Relaxed structures from a DFT study of interstitial O near the interface of amorphous Al2O3 on amorphous InGaZnO4

They can include metastable forms and reference structures, such as a clean host or a free molecule. Learned potentials proposed many of the starting structures, and made any amorphous part.

A periodic cell (Al52Ga20In20O159Zn20, charge -2), relaxed in HSE06:
271
Lattice="11 0 0 0 11 0 0 0 25.6374" pbc="T T T"
O 7.566 9.42 0.225
O 0.264 9.865 0.228
Ga 8.306 3.732 0.334
In 2.557 3.895 0.499
O 5.675 7.135 0.647
Zn 6.921 0.191 0.699
Zn 3.571 0.492 0.713
Ga 5.651 5.244 1.109
O 8.935 5.324 1.086
In 3.545 7.462 1.097
O 1.371 7.67 1.097
In 9.401 9.017 1.061
O 5.828 3.187 1.192
In 10.936 6.09 1.174
O 3.8 5.348 1.281
O 9.128 2.652 1.588
O 3.332 9.736 1.587
O 0.4 0.887 1.727
O 3.083 2.164 1.65
Zn 0.033 2.818 1.683
Zn 1.453 9.584 1.845
O 0.949 4.441 2.139
O 5.74 0.265 2.296
O 8.794 10.517 2.443
O 9.679 7.486 2.528
Ga 5.783 2.079 2.605
O 6.297 5.496 2.89
Zn 8.38 5.785 2.966
Ga 10.372 0.195 3.08
O 4.242 7.622 3.104
Ga 2.826 1.97 3.455
Zn 8.877 2.784 3.516
O 0.42 9.65 3.518
In 4.25 9.812 3.485
O 1.134 6.669 3.626
O 7.195 1.968 3.76
O 4.578 2.624 3.927
Ga 1.359 4.791 3.95
Ga 10.795 7.87 3.975
O 2.898 0.287 4.115
Zn 4.926 4.633 4.092
In 7.359 10.883 4.131
O 1.506 2.891 4.233
O 9.217 4.511 4.19
In 5.975 7.265 4.298
O 6.054 9.317 4.318
O 10.101 1.366 4.438
Zn 2.874 7.067 4.387
O 3.156 5.121 4.744
O 7.852 6.804 4.971
Zn 1.622 10.15 5.093
O 3.012 8.82 5.162
O 8.729 10.043 5.479
Ga 5.57 2.392 5.615
O 6.155 4.157 5.571
Zn 0.135 2.919 5.713
O 0.663 4.84 5.68
O 10.607 7.954 5.757
O 6.399 0.81 5.888
In 8.29 4.852 5.975
O 5.024 6.855 6.16
In 9.753 0.544 6.44
In 8.601 8.174 6.477
O 4.046 2.47 6.704
O 9.47 2.659 6.75
In 2.566 4.288 6.731
O 0.781 10.739 6.741
Zn 0.176 6.358 6.856
In 3.887 8.348 7.027
Zn 2.724 1.03 7.244
O 1.411 2.559 7.3
Zn 5.686 5.413 7.364
O 9.24 6.319 7.376
O 4.114 10.453 7.381
O 1.821 7.839 7.62
In 6.382 10.865 7.704
O 7.409 4.404 7.818
O 7.066 8.863 7.769
Ga 0.918 9.386 8.046
O 8.511 0.433 8.145
O 4.078 4.593 8.211
O 1.221 5.243 8.203
In 8.214 2.581 8.498
O 6.169 1.897 8.601
Ga 4.506 2.753 8.621
O 10.227 9.15 8.774
In 0.476 3.427 9.039
Zn 8.43 5.584 9.036
O 4.261 8.349 9.125
O 3.409 1.294 9.225
Zn 1.982 6.743 9.244
O 6.02 6.158 9.259
Ga 3.871 10.223 9.278
O 1.993 10.036 9.393
In 6.336 8.202 9.632
O 10.929 1.436 9.664
O 9.482 3.912 9.654
O 5.716 10.437 9.816
In 9.498 0.008 9.976
Zn 1.644 0.776 10.101
Ga 4.707 5.282 10.219
Ga 9.983 7.977 10.217
O 8.31 7.17 10.25
O 4.724 3.423 10.425
O 0.372 6.864 10.516
Zn 6.204 1.286 10.556
O 8.14 1.543 10.563
O 1.926 3.772 10.584
O 3.142 6.309 10.763
O 9.804 9.461 11.37
Ga 3.278 2.746 11.481
In 9.168 2.934 11.7
In 1.125 5.339 11.704
O 2.208 1.275 11.837
O 5.413 5.981 11.915
Zn 7.484 6.323 11.937
Ga 4.172 7.556 11.859
O 5.869 8.517 11.937
O 3.364 9.331 11.925
O 5.189 1.26 12.169
O 10.816 3.867 12.404
O 8.099 4.598 12.408
Zn 4.997 10.377 12.392
O 10.094 1.196 12.828
Ga 0.931 1.214 13.13
O 3.85 3.374 13.084
Ga 9.784 8.948 13.135
O 8.28 7.805 13.196
Zn 4.34 5.182 13.427
Ga 2.243 9.092 13.353
O 3.386 7.184 13.505
O 0.538 8.181 13.456
Ga 5.521 2.427 13.612
O 7.538 2.296 13.701
Ga 6.647 8.454 13.726
O 0.965 5.493 13.806
O 6.207 10.198 14.046
O 1.446 10.676 13.992
Al 7.792 4.102 14.072
Al 0.092 3.97 14.181
O 5.962 4.194 14.274
O 1.057 2.517 14.37
O 9.501 9.988 14.6
In 9.109 1.177 14.7
Al 0.695 6.936 14.734
O 9.44 3.653 14.886
O 7.658 5.617 15.096
O 3.098 9.167 15.08
O 5.772 7.581 15.194
O 5.231 1.551 15.314
Al 3.712 7.472 15.352
O 4.14 5.69 15.48
Al 6.113 0.023 15.589
O 10.211 7.212 15.632
Al 5.908 5.476 15.669
Al 1.953 10.386 15.71
O 2.012 6.807 15.85
O 3.05 3.4 15.964
Al 9.848 8.979 16.013
Al 1.414 2.498 16.138
O 0.638 4.257 16.131
Al 2.477 5.055 16.142
O 7.749 0.411 16.17
Al 8.643 6.523 16.224
O 2.246 0.963 16.345
O 8.228 8.303 16.429
O 0.472 9.612 16.425
Al 4.582 2.76 16.484
O 10.573 1.857 16.562
Al 9.839 3.534 16.735
O 5.536 9.784 16.745
O 5.761 4.063 16.882
Al 6.501 8.202 16.882
O 8.107 2.807 17.312
O 8.996 5.112 17.277
O 6.78 6.366 17.339
O 4.027 7.673 17.328
Al 7.309 4.33 17.663
O 2.741 10.118 17.697
Al 7.898 1.137 17.778
O 2.509 5.21 17.914
Al 4.241 9.323 17.854
O 4.31 1.868 17.962
O 1.568 2.562 18.109
Al 0.991 9.545 18.134
Al 2.636 1.022 18.177
Al 2.77 6.879 18.338
Al 10.898 1.757 18.612
O 10.353 3.493 18.565
O 1.4 7.92 18.618
O 6.504 0.506 18.672
O 9.326 0.769 18.75
Al 1.156 4.283 18.687
O 6.689 8.48 18.691
O 10.235 9.074 18.663
O 0.894 0.183 18.853
O 0.129 5.731 18.969
Al 7.208 6.783 19.137
Al 9.467 5.031 19.243
O 8.946 6.829 19.344
Al 10.71 7.421 19.329
O 7.48 4.728 19.373
Al 5.131 1.478 19.502
O 4.55 9.344 19.651
Al 9.489 10.29 19.69
Al 6.384 9.944 19.803
O 3.344 0.855 19.919
O 3.485 6.72 19.961
O 1.893 4.215 20.38
O 5.965 6.374 20.352
O 0.458 1.892 20.463
O 5.995 2.78 20.473
O 7.996 10.127 20.517
Al 0.973 0.189 20.747
Al 4.853 7.744 20.747
Al 6.17 4.608 20.799
O 5.583 0.332 20.901
O 2.052 9.736 20.872
O 9.766 4.688 20.974
Al 3.748 10.436 20.97
Al 2.963 5.455 21.067
O 0.095 7.459 21.057
O 10.431 10.39 21.128
Al 1.305 2.97 21.497
O 6.204 8.759 21.459
O 4.386 4.547 21.646
Al 6.602 1.641 21.839
Al 0.06 5.752 21.834
Al 1.659 8.152 21.795
O 3.619 8.237 22.012
Al 7.591 9.59 22.147
O 1.835 6.262 22.159
O 8.263 2.318 22.273
O 7.186 4.83 22.323
Al 8.872 4.181 22.42
O 2.699 2.43 22.52
O 1.012 0.452 22.561
O 0.444 3.952 22.652
O 3.871 10.909 22.768
Al 4.152 3.343 22.928
Al 10.61 10.225 22.902
O 6.99 0.072 23.015
O 9.053 9.044 23
O 5.613 2.372 23.14
O 9.776 5.909 23.101
Al 2.48 0.831 23.335
O 0.767 8.839 23.288
O 5.029 6.42 23.586
Al 4.143 7.883 23.642
Al 6.567 5.719 23.735
Al 5.354 10.802 23.745
Al 9.265 7.43 23.772
Al 8.703 1.704 23.895
O 9.994 0.506 24.192
O 9.317 3.512 24.215
O 7.569 7.126 24.2
O 5.363 9.094 24.248
Al 0.103 3.883 24.346
O 4.058 3.445 24.69
O 2.826 8.006 24.764
O 2.161 0.487 24.986
Al 5.715 2.616 25.042
Al 1.037 8.355 25.018
O 6.677 4.562 25.111
O 5.194 0.781 25.218
O 7.501 1.924 25.195
O 0.98 5.105 25.213
O 10.254 7.628 25.224
Al 6.541 8.174 25.21
O 0.601 2.525 25.341
Al 0.451 0.695 25.515

A periodic cell (Al52Ga20In20O158Zn20), relaxed in r2SCAN:
270
Lattice="11 0 0 0 11 0 0 0 25.6374" pbc="T T T"
Ga 8.294 3.72 0.344
O 7.573 9.456 0.254
O 0.278 9.9 0.27
In 2.55 3.912 0.5
Zn 6.949 0.232 0.732
Zn 3.572 0.482 0.702
O 5.671 7.153 0.67
Ga 5.667 5.26 1.104
O 8.921 5.329 1.074
In 10.915 6.131 1.142
In 3.537 7.463 1.136
O 1.369 7.702 1.135
In 9.409 9.07 1.099
O 5.88 3.202 1.204
O 3.814 5.334 1.358
O 3.134 2.162 1.629
O 9.109 2.642 1.627
O 3.327 9.76 1.618
O 0.402 0.925 1.79
Zn 0.018 2.856 1.755
Zn 1.446 9.598 1.903
O 0.929 4.507 2.115
O 5.785 0.27 2.357
O 8.772 10.575 2.507
Ga 5.733 2.095 2.607
O 9.651 7.508 2.558
O 6.311 5.528 2.893
Zn 8.371 5.815 2.927
Ga 10.355 0.254 3.143
O 4.22 7.641 3.157
Ga 2.8 1.974 3.418
Zn 8.782 2.817 3.515
In 4.258 9.844 3.513
O 0.393 9.686 3.576
O 1.12 6.729 3.686
O 7.085 2.05 3.889
O 4.526 2.676 3.911
Ga 1.319 4.834 3.918
Zn 4.853 4.687 4.004
Ga 10.752 7.902 4.022
O 1.438 2.9 4.106
O 2.899 0.326 4.163
O 9.152 4.533 4.194
In 7.344 10.915 4.21
In 5.966 7.284 4.316
O 6.027 9.35 4.445
O 10.009 1.41 4.528
Zn 2.844 7.124 4.46
O 3.105 5.149 4.748
O 7.855 6.894 5.003
Zn 1.622 10.184 5.111
O 3.034 8.88 5.228
Ga 5.616 2.433 5.531
O 6.063 4.255 5.534
O 8.745 10.063 5.545
Zn 0.1 2.848 5.586
O 0.555 4.78 5.613
O 10.598 7.947 5.826
In 8.186 4.959 5.938
O 6.381 0.841 5.998
O 5.012 6.867 6.205
In 9.764 0.524 6.574
In 8.583 8.227 6.573
O 4.065 2.469 6.662
In 2.519 4.262 6.663
Zn 0.065 6.281 6.788
O 0.796 10.718 6.79
O 9.684 2.616 7.046
In 3.918 8.374 7.082
O 1.424 2.495 7.16
Zn 2.706 0.984 7.261
Zn 5.637 5.39 7.329
O 9.144 6.316 7.434
O 1.89 7.816 7.629
O 7.334 4.309 7.743
O 4.024 10.441 7.678
O 6.961 8.87 7.838
In 6.225 10.866 7.811
Ga 0.88 9.294 8.004
O 1.139 5.21 8.083
O 8.368 0.403 8.209
O 4.035 4.605 8.27
In 8.111 2.543 8.539
Ga 4.472 2.784 8.499
O 6.058 1.895 8.72
In 0.22 3.356 8.743
O 10.141 9.104 8.658
Zn 8.266 5.522 9.043
Zn 1.945 6.633 9.168
O 3.201 1.573 9.256
O 6.076 6.038 9.292
O 4.283 8.154 9.258
O 1.889 9.939 9.453
Ga 3.755 9.915 9.623
O 10.78 1.407 9.656
O 9.346 3.911 9.684
In 6.377 8.115 9.693
O 5.569 10.433 10.028
In 9.331 10.992 10.044
Zn 1.419 0.63 10.077
Ga 9.948 7.953 10.114
Ga 4.652 5.25 10.188
O 8.286 7.138 10.276
O 1.629 3.784 10.368
O 0.345 6.871 10.408
Zn 6.046 1.404 10.632
O 4.612 3.429 10.608
O 8.007 1.538 10.661
Ga 2.964 2.641 10.823
O 3.059 6.226 10.758
O 9.749 9.403 11.321
In 1.063 5.355 11.609
O 2.189 1.277 11.746
In 9.189 2.913 11.683
O 3.429 9.383 11.712
Ga 4.147 7.515 11.792
O 5.343 5.946 11.913
Zn 7.603 6.274 11.959
O 5.916 8.421 11.992
O 5.181 1.203 12.316
Zn 5.194 10.291 12.258
O 10.716 4 12.417
O 7.951 4.494 12.402
O 10.142 1.154 12.771
Ga 0.96 1.221 13.085
Ga 9.842 8.867 13.077
O 8.336 7.697 13.24
O 0.619 8.186 13.309
Ga 2.357 9.146 13.27
Zn 4.702 5.156 13.486
O 3.346 7.412 13.453
Ga 5.942 1.988 13.737
O 1.175 5.459 13.734
Ga 6.711 8.409 13.771
O 7.795 2.188 13.87
O 1.499 10.687 13.939
O 5.839 3.78 14.073
Al 7.74 4.044 14.093
O 6.348 10.182 14.068
Al 0.116 4.048 14.158
O 1.116 2.584 14.257
Al 0.827 6.947 14.572
O 9.56 9.877 14.562
In 9.311 0.999 14.768
O 9.451 3.974 14.875
O 7.419 5.567 15.066
O 3.202 9.271 15.06
O 4.183 5.722 15.313
Al 3.727 7.56 15.321
O 5.787 7.625 15.259
O 5.355 1.421 15.435
O 10.297 7.14 15.437
Al 1.999 10.403 15.685
Al 6.23 10.901 15.682
O 3.111 3.418 15.83
O 2.061 6.846 15.778
Al 8.751 6.393 15.948
Al 5.845 5.741 15.963
Al 9.921 8.882 15.988
Al 1.438 2.524 16.053
O 0.695 4.277 16.067
Al 2.478 5.072 16.055
O 7.879 0.252 16.242
O 2.253 0.994 16.297
O 10.546 1.897 16.337
Al 4.629 2.766 16.43
O 8.314 8.137 16.365
O 0.515 9.595 16.387
Al 9.811 3.556 16.674
O 5.757 4.12 16.838
O 5.6 9.725 16.819
Al 6.641 8.229 16.974
O 8.09 2.786 17.229
O 8.934 5.142 17.212
O 4.005 7.659 17.296
O 6.635 6.421 17.451
Al 7.31 4.298 17.668
O 2.766 10.144 17.664
Al 7.936 1.126 17.782
O 2.549 5.211 17.836
O 4.305 1.938 17.942
Al 4.24 9.3 17.859
O 1.544 2.577 18.049
Al 2.652 1.047 18.147
Al 1.011 9.562 18.116
Al 2.779 6.87 18.34
O 10.328 3.489 18.493
Al 1.192 4.308 18.642
O 1.417 7.93 18.591
O 10.242 9.083 18.63
O 6.514 0.538 18.656
Al 10.928 1.792 18.718
O 6.861 8.536 18.742
O 0.922 0.206 18.837
O 9.375 0.802 18.753
O 0.138 5.733 18.883
Al 9.485 5.034 19.249
Al 7.251 6.802 19.191
Al 10.732 7.423 19.316
O 7.511 4.717 19.366
O 8.982 6.817 19.39
Al 5.138 1.51 19.484
O 4.593 9.327 19.638
Al 9.504 10.296 19.69
Al 6.418 9.974 19.821
O 3.357 0.87 19.89
O 3.5 6.722 19.955
O 1.905 4.234 20.349
O 5.99 6.387 20.374
O 0.485 1.91 20.475
O 6.013 2.792 20.466
O 8.019 10.225 20.556
Al 1.017 0.186 20.746
Al 6.181 4.613 20.811
Al 4.875 7.751 20.775
O 5.581 0.345 20.888
O 2.099 9.741 20.858
O 9.819 4.676 20.967
O 0.148 7.453 21.037
Al 3.789 10.463 20.967
Al 2.981 5.464 21.072
O 10.479 10.372 21.11
Al 1.332 3 21.505
O 6.238 8.778 21.462
O 4.405 4.556 21.64
Al 6.615 1.648 21.844
Al 1.695 8.162 21.806
Al 0.089 5.765 21.863
O 3.643 8.237 22.031
O 1.867 6.262 22.182
Al 7.613 9.618 22.169
O 8.284 2.324 22.269
O 7.212 4.844 22.32
Al 8.895 4.184 22.416
O 2.724 2.447 22.515
O 1.037 0.465 22.551
O 0.47 3.965 22.669
O 3.891 10.924 22.778
Al 4.168 3.369 22.941
Al 10.635 10.241 22.902
O 6.991 0.092 23.032
O 9.08 9.067 23.008
O 5.632 2.398 23.145
O 9.784 5.933 23.099
Al 2.498 0.848 23.341
O 0.794 8.857 23.297
O 5.035 6.41 23.59
Al 6.588 5.734 23.734
Al 4.154 7.878 23.669
Al 9.273 7.45 23.786
Al 5.364 10.805 23.776
Al 8.724 1.714 23.897
O 10.024 0.526 24.203
O 9.332 3.523 24.22
O 7.577 7.148 24.222
O 5.372 9.097 24.269
Al 0.114 3.903 24.365
O 4.069 3.466 24.705
O 2.836 8.016 24.793
O 2.158 0.51 24.993
Al 5.728 2.636 25.046
Al 1.054 8.388 25.039
O 6.678 4.569 25.104
O 5.21 0.796 25.247
O 7.52 1.934 25.204
O 0.994 5.155 25.191
O 10.261 7.664 25.241
Al 6.555 8.196 25.243
O 0.609 2.563 25.398
Al 0.459 0.729 25.555
